Relaxed structures: Cmce Ga(111) on R3m KNO3(11-20)

3 cells of Ga(111) on 3 of KNO3(11-20), with [11-2] along [1-102]; the film is strained by +2.6% and −2.9% in the plane and +0.4% along its normal. The learned potential PET-MAD placed the film on the substrate, for up to three pairs of terminations. DFT then relaxed up to 6 Å on each side of the interface, with the rest of the substrate held and the rest of the film rigid, and the same atoms of each slab alone.

The interface (Ga48K21N21O63), relaxed in r2SCAN+rVV10:
153
Lattice="1.2526 6.1993 0 -12.5098 0 0 0 0 43.2" pbc="T T F"
O -9.229 4.579 6.686
O -5.06 4.579 6.686
O -0.89 4.579 6.686
K -8.393 0.008 7.547
K -4.223 0.008 7.547
K -0.053 0.008 7.547
O -8.554 2.702 7.54
O -4.384 2.702 7.54
O -0.214 2.702 7.54
N -9.249 3.734 7.61
N -5.079 3.734 7.61
N -0.909 3.734 7.61
O -9.948 3.95 8.633
O -5.778 3.95 8.633
O -1.608 3.95 8.633
O -10.563 0.816 9.198
O -6.393 0.816 9.198
O -2.224 0.816 9.198
N -10.092 0.388 10.274
N -5.922 0.388 10.274
N -1.752 0.388 10.274
K -7.767 3.033 10.28
K -3.597 3.033 10.28
K 0.573 3.033 10.28
O -7.879 5.784 10.261
O -3.709 5.784 10.261
O 0.461 5.784 10.261
O -10.548 0.8 11.365
O -6.378 0.8 11.365
O -2.208 0.8 11.365
O -9.917 3.922 11.937
O -5.747 3.922 11.937
O -1.577 3.922 11.937
O -8.493 2.677 13.03
O -4.323 2.677 13.03
O -0.153 2.677 13.03
N -9.452 3.496 13.03
N -5.282 3.496 13.03
N -1.112 3.496 13.03
K -7.147 6.131 13.03
K -2.977 6.131 13.03
K 1.193 6.131 13.03
O -9.917 3.922 14.122
O -5.747 3.922 14.122
O -1.577 3.922 14.122
O -10.543 0.823 14.656
O -6.373 0.823 14.656
O -2.203 0.823 14.656
N -10.078 0.396 15.748
N -5.908 0.396 15.748
N -1.738 0.396 15.748
K -7.773 3.031 15.748
K -3.603 3.031 15.748
K 0.567 3.031 15.748
O -7.867 5.776 15.748
O -3.697 5.776 15.748
O 0.473 5.776 15.748
O -10.543 0.823 16.84
O -6.373 0.823 16.84
O -2.203 0.823 16.84
O -9.917 3.922 17.374
O -5.747 3.922 17.374
O -1.577 3.922 17.374
O -8.493 2.677 18.466
O -4.323 2.677 18.466
O -0.153 2.677 18.466
N -9.452 3.496 18.466
N -5.282 3.496 18.466
N -1.112 3.496 18.466
K -7.147 6.131 18.466
K -2.977 6.131 18.466
K 1.193 6.131 18.466
O -9.917 3.922 19.558
O -5.747 3.922 19.558
O -1.577 3.922 19.558
O -6.381 0.815 20.081
O -2.218 0.845 20.084
O -10.533 0.776 20.163
K -7.742 3.049 21.15
K -3.558 3.06 21.131
N -5.951 0.373 21.175
N -1.815 0.384 21.177
O -3.714 5.792 21.187
O 0.37 5.75 21.2
N -10.112 0.381 21.282
K 0.567 3.025 21.28
O -7.895 5.781 21.341
O -6.47 0.743 22.248
O -10.63 0.822 22.332
O -2.321 0.794 22.254
O -5.396 3.636 22.89
O -10.002 3.904 22.867
O -1.712 3.902 23.079
N -9.098 4.013 23.735
O -8.17 3.171 23.775
N -1.481 2.961 23.888
K 0.956 5.954 23.938
O -0.343 2.472 23.974
K -3.191 6.103 23.975
N -5.469 3.473 24.119
K -8.413 0.528 24.196
O -2.425 2.55 24.636
O -9.126 4.952 24.556
O -5.518 2.379 24.666
O -5.482 4.556 24.849
Ga -2.056 2.515 26.862
Ga -5.717 4.402 26.9
Ga -1.511 4.947 27.123
Ga -10.767 0.427 27.227
Ga -7.801 2.807 27.206
Ga -10.284 2.861 27.157
Ga 0.952 4.923 27.222
Ga -6.677 0.651 27.543
Ga -4.085 0.767 27.471
Ga -0.421 1.214 28.085
Ga -7.729 5.304 28.126
Ga -4.023 3.281 28.173
Ga -8.964 3.281 29.545
Ga -0.247 5.317 29.546
Ga -5.236 1.243 29.738
Ga -11.092 1.764 29.959
Ga -2.325 3.805 30.054
Ga -6.11 5.908 30.098
Ga -1.289 1.617 30.52
Ga -5.058 3.736 30.539
Ga -8.845 5.768 30.51
Ga -3.505 0.086 31.044
Ga -11.04 4.239 30.988
Ga -7.335 2.22 31.077
Ga -8.325 0.044 32.503
Ga -12.077 2.111 32.503
Ga -3.32 4.177 32.503
Ga -1.717 0.469 32.92
Ga -5.47 2.536 32.92
Ga -9.222 4.602 32.92
Ga -4.486 0.381 33.65
Ga -8.238 2.447 33.65
Ga 0.519 4.513 33.65
Ga -10.4 0.958 33.892
Ga -1.642 3.024 33.892
Ga -5.395 5.091 33.892
Ga -2.558 0.983 35.319
Ga -6.311 3.049 35.319
Ga -10.063 5.115 35.319
Ga -9.082 1.317 36.285
Ga -0.325 3.383 36.285
Ga -4.077 5.45 36.285
Ga -11.558 1.299 36.41
Ga -2.801 3.365 36.41
Ga -6.553 5.432 36.41
Ga -4.714 1.62 36.473
Ga -8.466 3.686 36.473
Ga 0.291 5.753 36.473

The strained slab of Cmce Ga(111) alone (Ga48), relaxed in r2SCAN+rVV10:
48
Lattice="1.2526 6.1993 0 -12.5098 0 0 0 0 23.04" pbc="T T F"
Ga -10.824 0.671 6.84
Ga -5.832 4.784 6.811
Ga -4.065 0.994 6.95
Ga -2.079 2.74 6.883
Ga -7.81 3.079 6.875
Ga -1.521 5.126 6.908
Ga 0.958 5.155 6.859
Ga -6.581 0.975 7.016
Ga -10.304 3.064 6.954
Ga -0.438 1.338 7.952
Ga -4.214 3.41 7.956
Ga -7.94 5.484 7.95
Ga -8.962 3.405 9.342
Ga -0.207 5.458 9.329
Ga -5.219 1.339 9.388
Ga -11.088 1.907 9.733
Ga -2.334 3.967 9.73
Ga -6.091 6.038 9.741
Ga -1.326 1.79 10.346
Ga -8.836 5.926 10.345
Ga -5.081 3.865 10.351
Ga -3.522 0.222 10.8
Ga -7.3 2.303 10.813
Ga -11.044 4.367 10.801
Ga -8.285 0.166 12.271
Ga -12.037 2.232 12.271
Ga -3.28 4.298 12.271
Ga -1.677 0.59 12.687
Ga -5.429 2.657 12.687
Ga -9.182 4.723 12.687
Ga -4.446 0.502 13.418
Ga -8.198 2.568 13.418
Ga 0.559 4.635 13.418
Ga -10.36 1.079 13.659
Ga -1.602 3.146 13.659
Ga -5.355 5.212 13.659
Ga -2.518 1.104 15.087
Ga -6.27 3.17 15.087
Ga -10.023 5.237 15.087
Ga -9.042 1.438 16.052
Ga -0.285 3.505 16.052
Ga -4.037 5.571 16.052
Ga -11.518 1.42 16.177
Ga -4.674 1.741 16.24
Ga -2.761 3.486 16.177
Ga -8.426 3.807 16.24
Ga -6.513 5.553 16.177
Ga 0.331 5.874 16.24
